Relaxed structures: Fm-3m LaMg3(111) on P63/mmc VP(10-10)

5 cells of LaMg3(111) on 6 of VP(10-10), with [1-21] along [2-42-3]; the film is strained by +0.3% and −3.7% in the plane and +1.2% along its normal. The learned potential PET-MAD placed the film on the substrate, for up to three pairs of terminations. DFT then relaxed up to 6 Å on each side of the interface, with the rest of the substrate held and the rest of the film rigid, and the same atoms of each slab alone.

The interface (15 La, 45 Mg, 60 P and 60 V atoms), relaxed in r2SCAN+rVV10:
180
Lattice="6.2745 6.1953 0 -6.2745 12.3906 0 0 0 40.32" pbc="T T F"
P 1.565 1.548 7.235
P -1.572 7.744 7.235
P 1.565 7.744 7.235
P 4.703 7.743 7.235
P -1.572 13.939 7.235
P 1.565 13.939 7.235
V -0.005 0.105 8.301
V -0.004 2.99 8.302
V -3.142 6.3 8.301
V -0.005 6.3 8.301
V 3.133 6.3 8.301
V -3.141 9.186 8.302
V -0.004 9.186 8.302
V 3.134 9.186 8.302
V -3.142 12.495 8.301
V -0.005 12.495 8.301
V -3.141 15.381 8.302
V -0.004 15.381 8.302
P -1.57 4.646 8.983
P 1.567 4.646 8.983
P 4.704 4.646 8.983
P -4.708 10.842 8.983
P -1.571 10.842 8.983
P 1.567 10.842 8.983
P 0 1.548 10.066
P -3.137 7.743 10.066
P 0 7.743 10.066
P 3.138 7.743 10.066
P -3.137 13.938 10.066
P 0 13.938 10.066
V -1.57 3.119 10.899
V 1.567 3.119 10.899
V -1.571 6.171 10.898
V 1.567 6.171 10.898
V 4.704 6.171 10.898
V -4.707 9.315 10.899
V -1.57 9.315 10.899
V 1.567 9.315 10.899
V -4.708 12.367 10.898
V -1.571 12.367 10.898
V 1.566 12.367 10.898
V -1.57 15.51 10.899
P -0.001 4.646 11.801
P 3.137 4.647 11.801
P -3.138 10.842 11.801
P -0.001 10.842 11.801
P 3.137 10.842 11.801
P -0.001 17.037 11.801
P 1.569 1.549 12.694
P -1.569 7.744 12.694
P 1.569 7.744 12.694
P 4.706 7.744 12.694
P -1.569 13.939 12.694
P 1.569 13.939 12.694
V 0 0 13.6
V 0 3.098 13.6
V 3.137 3.098 13.6
V -3.137 6.195 13.6
V 0 6.195 13.6
V 3.137 6.195 13.6
V -3.137 9.293 13.6
V 0 9.293 13.6
V 3.137 9.293 13.6
V -3.137 12.391 13.6
V 0 12.391 13.6
V 0 15.488 13.6
P -1.569 4.646 14.505
P 1.569 4.646 14.505
P 4.706 4.647 14.505
P -4.706 10.842 14.505
P -1.569 10.842 14.505
P 1.569 10.842 14.505
P -0.001 1.546 15.411
P -3.129 7.74 15.409
P 0.009 7.742 15.409
P 3.141 7.744 15.412
P -3.146 13.94 15.408
P 0.002 13.941 15.407
V -1.555 3.082 16.322
V 1.561 3.084 16.323
V -1.553 6.2 16.314
V 1.567 6.208 16.318
V 4.704 6.207 16.319
V -4.7 9.281 16.304
V -1.563 9.279 16.306
V 1.579 9.28 16.312
V -4.71 12.399 16.307
V -1.575 12.403 16.3
V 1.579 12.398 16.304
V -1.575 15.479 16.302
P 0.006 4.645 17.206
P 3.131 4.645 17.179
P -3.139 10.844 17.168
P 0.006 10.837 17.152
P 3.153 10.838 17.179
P -0.005 17.04 17.174
P -1.62 13.935 18.15
P 1.552 1.539 18.172
P -1.547 7.737 18.153
P 1.565 7.748 18.198
P 4.731 7.736 18.201
P 1.599 13.939 18.16
V 3.136 6.125 18.913
V 3.151 9.349 18.917
V -3.099 9.357 18.907
V -0.012 9.366 18.931
V -3.198 12.319 18.94
V 0.027 12.348 18.854
V -0.053 15.531 18.877
V 0.052 3.156 18.962
V 3.071 3.174 18.954
V -3.078 6.114 18.957
V 0.001 6.114 18.984
V 0.013 18.502 18.983
P -1.547 10.932 19.95
P -4.757 10.726 20.004
P 1.584 10.849 20.021
P -1.54 4.555 20.089
P 4.657 4.622 20.077
P 1.6 4.734 20.168
Mg -1.554 7.728 20.816
Mg 1.596 1.639 21.035
La -1.496 13.889 21.133
La 1.519 14.012 21.172
La 1.689 7.699 21.329
La 4.687 7.671 21.277
Mg 0.032 10.648 22.011
Mg 3.111 11.335 22.063
Mg -0.215 16.806 22.144
La -3.148 10.926 22.261
Mg -0.163 4.938 22.371
Mg 2.909 4.428 22.687
Mg -1.254 8.228 23.689
Mg 3.684 9.277 23.985
Mg -5.282 12.352 24.019
Mg 0.065 12.985 23.971
Mg -2.89 14.015 24.209
Mg 4.491 6.547 24.614
Mg -4.183 8.935 24.647
Mg 0.941 10.093 24.756
La 0.489 2.81 25.385
La 1.479 6.971 25.399
La 3.191 12.269 25.524
La -0.776 16.028 25.51
La -2.028 11.123 25.663
Mg 2.649 4.486 26.868
Mg -1.116 8.203 26.868
Mg 3.903 9.442 26.868
Mg -4.881 11.92 26.868
Mg 0.139 13.159 26.868
Mg -0.293 5.304 27.942
Mg 4.726 6.543 27.942
Mg -4.058 9.021 27.942
Mg 0.961 10.26 27.942
Mg -2.803 13.977 27.942
Mg 0.552 2.419 28.897
Mg 1.807 7.375 28.897
Mg -1.958 11.092 28.897
Mg 3.061 12.332 28.897
Mg -0.703 16.049 28.897
La 2.681 4.506 30.136
La -1.084 8.223 30.136
La 3.936 9.462 30.136
La -4.849 11.94 30.136
La 0.171 13.179 30.136
Mg -0.226 5.335 31.721
Mg 4.794 6.574 31.721
Mg -3.99 9.052 31.721
Mg 1.029 10.291 31.721
Mg -2.735 14.008 31.721
Mg 0.625 2.449 31.975
Mg 1.88 7.405 31.975
Mg -1.885 11.122 31.975
Mg 3.134 12.361 31.975
Mg -0.63 16.079 31.975
Mg 2.72 4.518 33.225
Mg -1.044 8.235 33.225
Mg 3.975 9.474 33.225
Mg -4.809 11.952 33.225
Mg 0.211 13.191 33.225

The strained slab of Fm-3m LaMg3(111) alone (15 La and 45 Mg atoms), relaxed in r2SCAN+rVV10:
60
Lattice="6.2745 6.1953 0 -6.2745 12.3906 0 0 0 25.6" pbc="T T F"
La 4.636 6.396 6.85
La 0.865 10.143 6.846
La -2.866 13.882 6.848
La -0.327 5.195 6.851
La -4.109 8.878 6.851
Mg 0.496 2.297 8.045
Mg 3.029 12.195 8.047
Mg 1.764 7.281 8.067
Mg -2.02 10.994 8.056
Mg -0.729 15.93 8.06
Mg 2.614 4.374 9.023
Mg -1.155 8.096 9.023
Mg 3.88 9.331 9.025
Mg -4.915 11.815 9.024
Mg 0.113 13.044 9.023
Mg -0.318 5.204 10.08
Mg 4.704 6.441 10.079
Mg -4.084 8.924 10.08
Mg 0.943 10.154 10.076
Mg -2.824 13.872 10.078
La 0.564 2.332 11.235
La 1.817 7.283 11.238
La -1.944 11.001 11.237
La 3.069 12.247 11.234
La -0.696 15.96 11.236
Mg 2.691 4.41 12.389
Mg -1.074 8.127 12.389
Mg 3.946 9.367 12.389
Mg -4.839 11.845 12.389
Mg 0.181 13.084 12.389
Mg -0.251 5.228 13.464
Mg 4.768 6.468 13.464
Mg -4.016 8.946 13.464
Mg 1.004 10.185 13.464
Mg -2.761 13.902 13.464
Mg 0.594 2.344 14.418
Mg 1.849 7.3 14.418
Mg -1.916 11.017 14.418
Mg 3.104 12.256 14.418
Mg -0.661 15.973 14.418
La 2.723 4.431 15.657
La -1.042 8.148 15.657
La 3.978 9.387 15.657
La -4.806 11.865 15.657
La 0.213 13.104 15.657
Mg -0.183 5.259 17.242
Mg 4.836 6.498 17.242
Mg -3.948 8.976 17.242
Mg 1.072 10.215 17.242
Mg -2.693 13.933 17.242
Mg 0.667 2.374 17.497
Mg 1.922 7.33 17.497
Mg -1.843 11.047 17.497
Mg 3.177 12.286 17.497
Mg -0.588 16.003 17.497
Mg 2.763 4.443 18.746
Mg -1.002 8.16 18.746
Mg 4.018 9.399 18.746
Mg -4.767 11.877 18.746
Mg 0.253 13.116 18.746

The interface (15 La, 45 Mg, 60 P and 60 V atoms), relaxed in r2SCAN+rVV10:
180
Lattice="6.2745 6.1953 0 -6.2745 12.3906 0 0 0 40.32" pbc="T T F"
P 1.565 1.548 7.286
P -1.572 7.744 7.286
P 1.565 7.744 7.286
P 4.703 7.743 7.286
P -1.572 13.939 7.286
P 1.565 13.939 7.286
V -0.005 0.105 8.352
V -0.004 2.99 8.353
V -3.142 6.3 8.352
V -0.005 6.3 8.352
V 3.133 6.3 8.352
V -3.141 9.186 8.353
V -0.004 9.186 8.353
V 3.134 9.186 8.353
V -3.142 12.495 8.352
V -0.005 12.495 8.352
V -3.141 15.381 8.353
V -0.004 15.381 8.353
P -1.57 4.646 9.033
P 1.567 4.646 9.033
P 4.704 4.646 9.033
P -4.708 10.842 9.033
P -1.571 10.842 9.033
P 1.567 10.842 9.033
P 0 1.548 10.117
P -3.137 7.743 10.117
P 0 7.743 10.117
P 3.138 7.743 10.117
P -3.137 13.938 10.117
P 0 13.938 10.117
V -1.57 3.119 10.95
V 1.567 3.119 10.95
V -1.571 6.171 10.949
V 1.567 6.171 10.949
V 4.704 6.171 10.949
V -4.707 9.315 10.95
V -1.57 9.315 10.95
V 1.567 9.315 10.95
V -4.708 12.367 10.949
V -1.571 12.367 10.949
V 1.566 12.367 10.949
V -1.57 15.51 10.95
P -0.001 4.646 11.852
P 3.137 4.647 11.852
P -3.138 10.842 11.852
P -0.001 10.842 11.852
P 3.137 10.842 11.852
P -0.001 17.037 11.852
P 1.569 1.549 12.745
P -1.569 7.744 12.745
P 1.569 7.744 12.745
P 4.706 7.744 12.745
P -1.569 13.939 12.745
P 1.569 13.939 12.745
V 0 0 13.65
V 0 3.098 13.65
V 3.137 3.098 13.65
V -3.137 6.195 13.65
V 0 6.195 13.65
V 3.137 6.195 13.65
V -3.137 9.293 13.65
V 0 9.293 13.65
V 3.137 9.293 13.65
V -3.137 12.391 13.65
V 0 12.391 13.65
V 0 15.488 13.65
P -1.569 4.646 14.556
P 1.569 4.646 14.556
P 4.706 4.647 14.556
P -4.706 10.842 14.556
P -1.569 10.842 14.556
P 1.569 10.842 14.556
P -0.004 1.554 15.458
P -3.129 7.739 15.466
P 0.007 7.75 15.466
P 3.136 7.758 15.453
P -3.125 13.932 15.455
P 0.015 13.93 15.455
V 4.697 6.217 16.341
V -1.548 15.464 16.345
V -1.568 3.102 16.371
V 1.565 3.074 16.36
V -1.559 6.212 16.39
V 1.575 6.204 16.364
V -4.696 9.285 16.365
V -1.562 9.275 16.384
V 1.585 9.291 16.371
V -4.697 12.414 16.359
V -1.553 12.39 16.373
V 1.576 12.396 16.378
P 0.009 4.637 17.245
P 3.143 4.619 17.172
P -3.131 10.853 17.241
P 0 17.059 17.183
P 0.013 10.823 17.252
P 3.151 10.861 17.275
P 1.631 7.754 18.207
P 4.679 7.75 18.199
P -4.697 13.937 18.248
P -1.508 13.933 18.205
P 1.539 13.945 18.209
P -1.553 7.743 18.279
V 3.122 6.078 18.895
V 6.231 6.152 18.926
V -3.087 15.529 18.921
V -0.013 15.621 18.936
V -0.081 3.162 19.041
V 0.109 6.145 18.976
V 0.095 9.329 19.007
V -3.191 9.361 18.977
V 3.184 9.371 19.045
V -3.024 12.338 19.014
V 0.021 12.283 19.032
V 3.082 12.354 19.051
P -4.752 10.961 20.041
P 1.617 4.542 20.092
P 4.669 4.678 20.053
P -1.53 10.694 20.085
P -1.474 4.826 20.177
P 1.636 10.814 20.216
Mg 1.465 14.115 20.83
Mg 4.669 7.368 20.898
Mg 1.646 7.653 20.923
Mg -1.528 14.143 20.914
La 1.55 1.693 21.292
La -1.611 7.674 21.402
Mg -3.205 10.493 21.973
Mg 0.445 5.02 22.275
La -0.12 11.64 22.447
La -0.103 16.902 22.426
La 3.504 10.023 22.47
Mg 3.351 6.242 23.45
Mg 0.622 8.674 23.742
Mg 1.733 14.151 23.744
Mg -3.239 12.756 23.819
Mg -0.273 1.248 24.688
Mg -2.578 9.935 24.89
Mg -1.325 14.797 24.886
Mg 1.999 3.318 24.991
Mg 0.943 6.14 25.103
Mg 2.129 11.246 25.144
Mg -1.894 7.015 25.281
Mg 3.104 8.323 25.726
Mg 0.679 16.952 25.699
Mg -0.679 12.032 25.831
La -1.041 4.168 26.949
La 3.979 5.407 26.949
La 0.214 9.124 26.949
La -3.551 12.842 26.949
La 1.469 14.081 26.949
Mg -0.19 1.284 28.058
Mg 1.065 6.24 28.058
Mg -2.699 9.958 28.058
Mg 2.32 11.197 28.058
Mg -1.444 14.914 28.058
Mg 1.907 3.346 29.125
Mg -1.858 7.064 29.125
Mg 3.161 8.303 29.125
Mg -0.603 12.02 29.125
Mg 0.652 16.976 29.125
Mg -1.024 4.175 30.089
Mg 3.996 5.414 30.089
Mg 0.231 9.132 30.089
Mg -3.533 12.849 30.089
Mg 1.486 14.088 30.089
La -0.149 1.304 31.333
La 1.106 6.261 31.333
La -2.659 9.978 31.333
La 2.361 11.217 31.333
La -1.404 14.934 31.333
Mg 1.98 3.384 32.541
Mg -1.785 7.101 32.541
Mg 3.235 8.34 32.541
Mg -0.53 12.057 32.541
Mg 0.725 17.013 32.541
Mg -0.93 4.217 33.096
Mg 4.089 5.456 33.096
Mg 0.325 9.173 33.096
Mg -3.44 12.89 33.096
Mg 1.579 14.13 33.096

The strained slab of Fm-3m LaMg3(111) alone (15 La and 45 Mg atoms), relaxed in r2SCAN+rVV10:
60
Lattice="6.2745 6.1953 0 -6.2745 12.3906 0 0 0 25.6" pbc="T T F"
Mg 1.57 14.084 6.461
La -2.223 10.351 7.234
Mg 1.123 6.217 7.641
Mg -0.175 1.296 7.672
Mg 1.067 11.472 8.011
Mg -1.091 13.626 8.011
La 3.117 8.701 8.342
La 2.345 3.257 8.371
La -2.045 6.902 8.362
La 0.589 16.735 8.368
Mg -0.638 4.119 9.54
Mg 4.026 5.733 9.528
Mg 0.084 9.108 9.528
Mg -3.456 12.636 9.534
Mg 1.453 13.974 9.675
Mg -0.035 1.27 10.74
Mg 1.152 6.295 10.721
Mg -2.762 9.813 10.653
Mg 2.484 11.124 10.759
Mg -1.443 15.005 10.752
Mg -0.572 11.97 10.978
Mg 1.959 3.362 11.642
Mg 3.257 8.277 11.63
Mg -1.794 7.039 11.653
Mg 0.712 16.951 11.664
La -0.929 4.166 12.83
La 4.09 5.405 12.83
La 0.326 9.122 12.83
La -3.439 12.839 12.83
La 1.581 14.078 12.83
Mg -0.078 1.282 13.939
Mg 1.177 6.238 13.939
Mg -2.588 9.955 13.939
Mg 2.432 11.194 13.939
Mg -1.333 14.911 13.939
Mg 2.018 3.344 15.006
Mg -1.746 7.061 15.006
Mg 3.273 8.3 15.006
Mg -0.491 12.017 15.006
Mg 0.763 16.974 15.006
Mg -0.912 4.173 15.969
Mg 4.108 5.412 15.969
Mg 0.343 9.129 15.969
Mg -3.422 12.846 15.969
Mg 1.598 14.085 15.969
La -0.037 1.302 17.213
La 1.218 6.258 17.213
La -2.547 9.975 17.213
La 2.473 11.214 17.213
La -1.292 14.932 17.213
Mg 2.092 3.381 18.421
Mg -1.673 7.098 18.421
Mg 3.347 8.338 18.421
Mg -5.438 10.816 18.421
Mg -0.418 12.055 18.421
Mg -0.819 4.215 18.977
Mg 4.201 5.454 18.977
Mg 0.436 9.171 18.977
Mg -3.329 12.888 18.977
Mg 1.691 14.127 18.977

The interface (15 La, 45 Mg, 60 P and 60 V atoms), relaxed in r2SCAN+rVV10:
180
Lattice="6.2745 6.1953 0 -6.2745 12.3906 0 0 0 40.32" pbc="T T F"
P 1.565 1.548 7.219
P -1.572 7.744 7.219
P 1.565 7.744 7.219
P 4.703 7.743 7.219
P -1.572 13.939 7.219
P 1.565 13.939 7.219
V -0.005 0.105 8.285
V -0.004 2.99 8.286
V -3.142 6.3 8.285
V -0.005 6.3 8.285
V 3.133 6.3 8.285
V -3.141 9.186 8.286
V -0.004 9.186 8.286
V 3.134 9.186 8.286
V -3.142 12.495 8.285
V -0.005 12.495 8.285
V -3.141 15.381 8.286
V -0.004 15.381 8.286
P -1.57 4.646 8.967
P 1.567 4.646 8.967
P 4.704 4.646 8.967
P -4.708 10.842 8.967
P -1.571 10.842 8.967
P 1.567 10.842 8.967
P 0 1.548 10.05
P -3.137 7.743 10.05
P 0 7.743 10.05
P 3.138 7.743 10.05
P -3.137 13.938 10.05
P 0 13.938 10.05
V -1.57 3.119 10.883
V 1.567 3.119 10.883
V -1.571 6.171 10.882
V 1.567 6.171 10.882
V 4.704 6.171 10.882
V -4.707 9.315 10.883
V -1.57 9.315 10.883
V 1.567 9.315 10.883
V -4.708 12.367 10.882
V -1.571 12.367 10.882
V 1.566 12.367 10.882
V -1.57 15.51 10.883
P -0.001 4.646 11.785
P 3.137 4.647 11.785
P -3.138 10.842 11.785
P -0.001 10.842 11.785
P 3.137 10.842 11.785
P -0.001 17.037 11.785
P 1.569 1.549 12.678
P -1.569 7.744 12.678
P 1.569 7.744 12.678
P 4.706 7.744 12.678
P -1.569 13.939 12.678
P 1.569 13.939 12.678
V 0 0 13.584
V 0 3.098 13.584
V 3.137 3.098 13.584
V -3.137 6.195 13.584
V 0 6.195 13.584
V 3.137 6.195 13.584
V -3.137 9.293 13.584
V 0 9.293 13.584
V 3.137 9.293 13.584
V -3.137 12.391 13.584
V 0 12.391 13.584
V 0 15.488 13.584
P -1.569 4.646 14.489
P 1.569 4.646 14.489
P 4.706 4.647 14.489
P -4.706 10.842 14.489
P -1.569 10.842 14.489
P 1.569 10.842 14.489
P 0.003 1.54 15.397
P -3.137 7.75 15.382
P 0.011 7.743 15.385
P 3.147 7.737 15.388
P -3.147 13.937 15.392
P -0.013 13.946 15.391
V -1.555 3.085 16.294
V 1.571 3.084 16.305
V -1.556 6.214 16.281
V 1.58 6.21 16.305
V 4.709 6.194 16.314
V -1.562 9.28 16.294
V 1.578 9.281 16.281
V -4.721 12.388 16.318
V -1.58 12.401 16.292
V 1.563 12.417 16.29
V -1.579 15.47 16.324
V 1.55 15.476 16.298
P -3.143 10.828 17.143
P 0.004 10.85 17.125
P 3.143 10.857 17.115
P 3.139 4.646 17.199
P 0.008 4.662 17.162
P -0.011 17.014 17.225
P -1.554 7.732 18.136
P 4.718 7.743 18.144
P 1.564 13.959 18.145
P 1.541 1.533 18.166
P 1.577 7.762 18.154
P -1.576 13.899 18.168
V 3.15 9.381 18.823
V 0.026 3.164 18.886
V 0.062 6.156 18.933
V -3.107 9.347 18.888
V -0.042 9.367 18.858
V -3.219 12.299 18.879
V 0.062 12.316 18.874
V 3.142 12.334 18.865
V -3.119 15.491 18.926
V 3.124 6.171 18.958
V -0.067 15.511 19
V -0.029 18.515 18.991
P -1.573 4.646 19.944
P 1.637 4.625 19.919
P -4.715 10.786 20.049
P -1.556 10.842 19.992
P 1.581 10.843 19.991
P 4.628 4.633 20.132
Mg 4.632 7.894 20.795
Mg 1.731 13.917 20.812
Mg -1.563 7.73 20.875
Mg -1.617 13.451 20.865
Mg 1.497 1.562 20.951
Mg 1.495 8.32 20.986
Mg 0.044 4.236 21.834
Mg -3 10.284 22.098
Mg 3.306 11.193 22.185
Mg 2.638 5.99 22.281
Mg 0.126 11.08 22.291
Mg -2.749 15.623 22.414
La 0.049 17.398 22.442
Mg 0.091 14.134 23.005
Mg -0.289 6.828 23.445
Mg 5.229 8.113 23.631
La -3.362 7.739 24.48
La 2.071 8.79 24.54
La -2.281 12.853 24.517
La 1.141 4.023 24.781
Mg 3.973 5.758 25.182
Mg -2.055 4.831 25.468
Mg -0.985 9.844 25.465
Mg -0.012 15.47 25.549
Mg -5.392 12.973 25.552
Mg -0.171 6.936 26.729
Mg 4.848 8.176 26.729
Mg -3.936 10.654 26.729
Mg 1.084 11.893 26.729
Mg -2.681 15.61 26.729
Mg 0.651 4.039 27.802
Mg -3.114 7.756 27.802
Mg 1.906 8.995 27.802
Mg -1.859 12.712 27.802
Mg -0.604 17.668 27.802
La -2.237 4.888 28.854
La 2.783 6.127 28.854
La -0.982 9.844 28.854
La -4.747 13.561 28.854
La 0.273 14.8 28.854
Mg -0.103 6.971 30.053
Mg 4.916 8.21 30.053
Mg -3.868 10.688 30.053
Mg 1.152 11.928 30.053
Mg -2.613 15.645 30.053
Mg 0.727 4.076 31.089
Mg -3.037 7.793 31.089
Mg 1.982 9.032 31.089
Mg -1.782 12.749 31.089
Mg -0.527 17.705 31.089
Mg -2.197 4.905 32.008
Mg 2.822 6.144 32.008
Mg -0.943 9.861 32.008
Mg -4.707 13.579 32.008
Mg 0.312 14.818 32.008
La -0.075 6.988 33.274
La 4.945 8.227 33.274
La -3.84 10.705 33.274
La 1.18 11.944 33.274
La -2.585 15.662 33.274

The strained slab of Fm-3m LaMg3(111) alone (15 La and 45 Mg atoms), relaxed in r2SCAN+rVV10:
60
Lattice="6.2745 6.1953 0 -6.2745 12.3906 0 0 0 25.6" pbc="T T F"
Mg 0.578 3.92 6.897
Mg -3.184 7.635 6.896
Mg 1.833 8.87 6.896
Mg -1.933 12.59 6.896
Mg -0.677 17.548 6.897
Mg -2.332 4.754 8.082
Mg 2.687 5.994 8.084
Mg -1.077 9.71 8.084
Mg -4.843 13.428 8.083
Mg 0.178 14.668 8.082
Mg -0.232 6.825 8.378
Mg 4.788 8.065 8.373
Mg -3.996 10.543 8.377
Mg 1.024 11.782 8.365
Mg -2.741 15.499 8.371
La 0.622 3.939 9.959
La -3.146 7.657 9.958
La 1.875 8.9 9.959
La -1.886 12.614 9.958
La -0.635 17.57 9.959
Mg -2.27 4.781 11.156
Mg 2.746 6.022 11.156
Mg -1.02 9.736 11.157
Mg -4.78 13.453 11.156
Mg 0.237 14.694 11.157
Mg -0.174 6.847 12.183
Mg 4.846 8.086 12.183
Mg -3.939 10.565 12.183
Mg 1.081 11.804 12.183
Mg -2.684 15.521 12.183
Mg 0.648 3.95 13.256
Mg -3.117 7.667 13.256
Mg 1.903 8.906 13.256
Mg -1.862 12.623 13.256
Mg -0.607 17.579 13.256
La -2.239 4.798 14.308
La 2.78 6.038 14.308
La -0.985 9.755 14.308
La -4.749 13.472 14.308
La 0.27 14.711 14.308
Mg -0.106 6.882 15.507
Mg 4.914 8.121 15.507
Mg -3.871 10.599 15.507
Mg 1.149 11.838 15.507
Mg -2.616 15.556 15.507
Mg 0.725 3.987 16.543
Mg -3.04 7.704 16.543
Mg 1.98 8.943 16.543
Mg -1.785 12.66 16.543
Mg -0.53 17.616 16.543
Mg -2.2 4.816 17.462
Mg 2.82 6.055 17.462
Mg -0.945 9.772 17.462
Mg -4.71 13.489 17.462
Mg 0.31 14.729 17.462
La -0.078 6.899 18.728
La 4.942 8.138 18.728
La -3.842 10.616 18.728
La 1.177 11.855 18.728
La -2.587 15.572 18.728
